Relaxed structures: P-3m1 Mg3Sb2(10-11) on P63/mmc Li3As(10-11)

2 cells of Mg3Sb2(10-11) on 2 of Li3As(10-11), with [2-1-1-3] along [1-210]; the film is strained by +2.6% and −2.6% in the plane and +0.5% along its normal. The learned potential PET-MAD placed the film on the substrate, for up to three pairs of terminations. DFT then relaxed up to 6 Å on each side of the interface, with the rest of the substrate held and the rest of the film rigid, and the same atoms of each slab alone.

The slab of P63/mmc Li3As(10-11) alone (28 As and 84 Li atoms), relaxed in r2SCAN+rVV10:
112
Lattice="-8.6899 0 0 -2.1725 -8.6134 0 0 0 38.4" pbc="T T F"
Li -8.687 -4.78 6.608
Li -4.342 -4.78 6.608
As -6.513 -4.117 7.739
As -2.168 -4.117 7.739
Li -8.689 -2.62 8.174
Li -4.344 -2.62 8.174
Li -6.515 -6.357 8.876
Li -2.171 -6.357 8.876
Li -8.689 -4.775 9.398
Li -4.344 -4.775 9.398
Li -6.517 -2.983 9.933
Li -2.172 -2.983 9.933
Li -8.689 -0.066 10.227
Li -4.345 -0.066 10.227
As -8.688 -7.124 10.441
As -4.343 -7.124 10.441
As -8.69 -2.446 11.061
As -4.345 -2.446 11.061
Li -6.516 -6.436 11.605
Li -2.171 -6.436 11.605
Li -6.515 -0.774 11.65
Li -2.17 -0.774 11.65
Li -8.691 -4.764 12.202
Li -4.346 -4.764 12.202
Li -6.518 -3.05 12.742
Li -2.173 -3.05 12.742
Li -8.69 -7.084 13.286
Li -4.345 -7.084 13.286
Li -8.69 -1.348 13.289
Li -4.345 -1.348 13.289
As -6.517 -5.381 13.853
As -2.172 -5.381 13.853
As -6.517 -0.8 14.417
As -2.172 -0.8 14.417
Li -6.517 -7.71 14.984
Li -2.172 -7.71 14.984
Li -8.69 -4.833 14.981
Li -4.345 -4.833 14.981
Li -6.517 -3.13 15.548
Li -2.172 -3.13 15.548
Li -8.69 -1.408 16.106
Li -4.345 -1.408 16.106
Li -8.69 -8.318 16.673
Li -4.345 -8.318 16.673
Li -6.517 -5.44 16.67
Li -2.172 -5.44 16.67
As -8.69 -3.737 17.237
As -4.345 -3.737 17.237
As -6.517 -7.77 17.802
As -2.172 -7.77 17.802
Li -8.69 -6.066 18.369
Li -4.345 -6.066 18.369
Li -6.517 -3.189 18.366
Li -2.172 -3.189 18.366
Li -8.69 -1.486 18.933
Li -4.345 -1.486 18.933
Li -8.69 -8.377 19.491
Li -4.345 -8.377 19.491
Li -6.517 -6.674 20.058
Li -2.172 -6.674 20.058
Li -8.69 -3.796 20.055
Li -4.345 -3.796 20.055
As -6.517 -2.093 20.622
As -2.172 -2.093 20.622
As -8.69 -6.126 21.186
As -4.345 -6.126 21.186
Li -6.517 -4.423 21.753
Li -2.172 -4.423 21.753
Li -8.69 -1.545 21.75
Li -4.345 -1.545 21.75
Li -8.69 -8.455 22.318
Li -4.345 -8.455 22.318
Li -6.517 -6.733 22.876
Li -2.172 -6.733 22.876
Li -8.69 -5.03 23.443
Li -4.345 -5.03 23.443
Li -6.517 -2.153 23.44
Li -2.172 -2.153 23.44
As -8.69 -0.449 24.007
As -4.345 -0.449 24.007
As -6.517 -4.482 24.571
As -2.172 -4.482 24.571
Li -8.69 -8.515 25.135
Li -4.345 -8.515 25.135
Li -8.69 -2.779 25.138
Li -4.345 -2.779 25.138
Li -6.516 -6.812 25.705
Li -2.174 -6.809 25.707
Li -8.691 -5.098 26.235
Li -4.348 -5.096 26.239
Li -2.174 -3.452 26.848
Li -6.519 -3.444 26.844
Li -8.69 -0.482 26.785
Li -4.348 -0.481 26.788
As -8.694 -7.425 27.38
As -4.349 -7.425 27.38
As -8.691 -2.762 28.008
As -4.346 -2.762 28.007
Li -6.519 -1.193 28.245
Li -2.175 -1.194 28.238
Li -6.522 -6.897 28.53
Li -2.177 -6.919 28.54
Li -8.7 -5.139 29.02
Li -4.342 -5.135 29.027
Li -6.524 -3.533 29.56
Li -2.176 -3.528 29.565
Li -8.689 -7.262 30.315
Li -4.357 -7.266 30.306
As -6.522 -5.757 30.728
As -2.177 -5.758 30.727
Li -4.349 -5.056 31.816
Li -8.695 -5.047 31.811
